Crystal record: Ta7NbAu4 (I4mm)

This crystal was derived from Nb2Au (P4/nmm; itself a constructed crystal) by replacing 87.5% of the Nb by Ta in an ordered pattern.

How was it computed?
Our DFT code relaxed the cell in r2SCAN, with our DFT code's soft PAW datasets, plane waves to 500 eV, Gaussian smearing of 0.1 eV. A copy was also relaxed with the hybrid HSE06 (our DFT code) and the machine-learned potential PET-MAD-S 1.6.

Computing times, on virtual CPUs of a shared AMD EPYC server
Method | k-points | One run
r2SCAN (our DFT code) | 7×7×7 | 2.9 min on 1 CPU
r2SCAN (VASP) | 7×7×7 | not given
HSE06 (our DFT code) | 7×7×7 | 88 s on 16 CPUs
PET-MAD-S 1.6 | n/a | under 1 s on 1 CPU
One run is the wall time to compute the 12-atom cell from scratch, at fixed geometry with those k-points, plus any analysis of its bands, orbitals and charges, which differs between methods.

HSE06 tends to make a metal's bands too wide and its moments too large, so a GGA is often nearer to measurement. The density of states is a broadened average over interpolated bands, and can be 20% or more from the value at the Fermi level itself.

What does the calculation predict?
Property | r2SCAN | HSE06 | PET-MAD-S 1.6
Formation energy (eV/atom) | −0.135 | −0.153 | −0.132
Volume per atom (Å³) | 17.69 | 17.67 | 17.70
Bulk modulus (GPa) | n/a | n/a | 167
Density of states within 0.4 eV of E_F (states/eV per atom) | 0.65 | 0.51 | n/a

It has no band gap in r2SCAN, and the states at the Fermi level are mainly Ta d. It has none in HSE06 either.

What is known of its stability?
At 0 K, PET-MAD-S 1.6 finds no imaginary vibration in a supercell of 48 atoms.

Where are the atoms?
The crystal is tetragonal (I4mm). Its primitive cell in POSCAR format:
Ta7NbAu4
1.0
-3.3619 3.3619 0
-3.3619 -3.3619 0
3.3619 0 9.3912
Ta Nb Au
7 1 4
Direct
0.7923 0.7923 0.0845
0.2923 0.2923 0.0845
0.7075 0.2075 0.9151
0.1222 0.1222 0.7444
0.6222 0.6222 0.7444
0.3789 0.8789 0.2578
0.8776 0.3776 0.2552
0.2069 0.7069 0.9139
0.9578 0.9578 0.4155
0.4578 0.4578 0.4155
0.5423 0.0423 0.5846
0.0424 0.5424 0.5847